Relaxed surfaces of TmZrSb (I4/mmm)

Miller indices refer to the conventional cell with roughly a = 4.2 Å, c = 16.4 Å. A slab's termination, or an adsorbate's site, needn't be the most stable one. Unless it was free, the lattice is the bulk crystal's, which may come from another functional.

A (001) slab (2 Sb, 2 Tm and 2 Zr atoms), relaxed in RPBE:
6
Lattice="4.3026 0 0 0 4.3026 0 0 0 21.0871" pbc="T T F"
Tm 0 0 7.874
Sb 2.151 2.151 8.263
Zr 2.151 0 10.544
Zr 0 2.151 10.544
Sb 2.151 2.151 12.825
Tm 0 0 13.213

A (001) slab with H added as an adsorbate (1 H, 4 Sb, 4 Tm and 4 Zr atoms), relaxed in RPBE with the first 8 atoms held:
13
Lattice="4.3026 4.3026 0 -4.3026 4.3026 0 0 0 21.0871" pbc="T T F"
Tm 0 0 6.624
Tm 0 4.303 6.624
Sb -2.151 2.151 7.013
Sb 2.151 2.151 7.013
Zr 0 2.151 9.294
Zr -2.151 4.303 9.294
Zr 2.151 4.303 9.294
Zr 0 6.454 9.294
Sb -1.939 6.454 11.551
Sb 1.939 6.454 11.551
Tm 0 0.33 12.182
Tm 0 3.972 12.182
H 0 2.151 13.426

A (001) slab with H added as an adsorbate (1 H, 4 Sb, 4 Tm and 4 Zr atoms), relaxed in RPBE with the first 8 atoms held:
13
Lattice="4.3026 4.3026 0 -4.3026 4.3026 0 0 0 21.0871" pbc="T T F"
Tm 0 0 6.624
Tm 0 4.303 6.624
Sb -2.151 2.151 7.013
Sb 2.151 2.151 7.013
Zr 0 2.151 9.294
Zr -2.151 4.303 9.294
Zr 2.151 4.303 9.294
Zr 0 6.454 9.294
Sb -2.151 2.151 11.578
Sb 2.151 2.151 11.578
Tm 0 4.303 12.074
Tm 0 0 12.297
H 0 0 14.283

A (001) slab with N added as an adsorbate (1 N, 4 Sb, 4 Tm and 4 Zr atoms), relaxed in RPBE with the first 8 atoms held:
13
Lattice="4.3026 4.3026 0 -4.3026 4.3026 0 0 0 21.0871" pbc="T T F"
Tm 0 0 6.624
Tm 0 4.303 6.624
Sb -2.151 2.151 7.013
Sb 2.151 2.151 7.013
Zr 0 2.151 9.294
Zr -2.151 4.303 9.294
Zr 2.151 4.303 9.294
Zr 0 6.454 9.294
Sb 1.975 6.454 11.54
Sb -1.963 6.454 11.582
Tm 0.042 0.301 12.232
Tm 0.042 4.002 12.232
N 0.692 2.151 13.072

A (001) slab with N added as an adsorbate (1 N, 4 Sb, 4 Tm and 4 Zr atoms), relaxed in RPBE with the first 8 atoms held:
13
Lattice="4.3026 4.3026 0 -4.3026 4.3026 0 0 0 21.0871" pbc="T T F"
Tm 0 0 6.624
Tm 0 4.303 6.624
Sb -2.151 2.151 7.013
Sb 2.151 2.151 7.013
Zr 0 2.151 9.294
Zr -2.151 4.303 9.294
Zr 2.151 4.303 9.294
Zr 0 6.454 9.294
Sb -1.976 6.454 11.512
Sb 1.976 6.454 11.512
Tm 0 0.335 12.383
Tm 0 3.969 12.383
N 0 2.152 13.366

A (001) slab (4 Sb, 4 Tm and 4 Zr atoms), relaxed in RPBE with the first 8 atoms held:
12
Lattice="4.3026 4.3026 0 -4.3026 4.3026 0 0 0 21.0871" pbc="T T F"
Tm 0 0 6.624
Tm 0 4.303 6.624
Sb -2.151 2.151 7.013
Sb 2.151 2.151 7.013
Zr 0 2.151 9.294
Zr -2.151 4.303 9.294
Zr 2.151 4.303 9.294
Zr 0 6.454 9.294
Sb -2.152 2.151 11.567
Sb 2.151 2.151 11.567
Tm 0 0.001 11.965
Tm 0 4.302 11.965
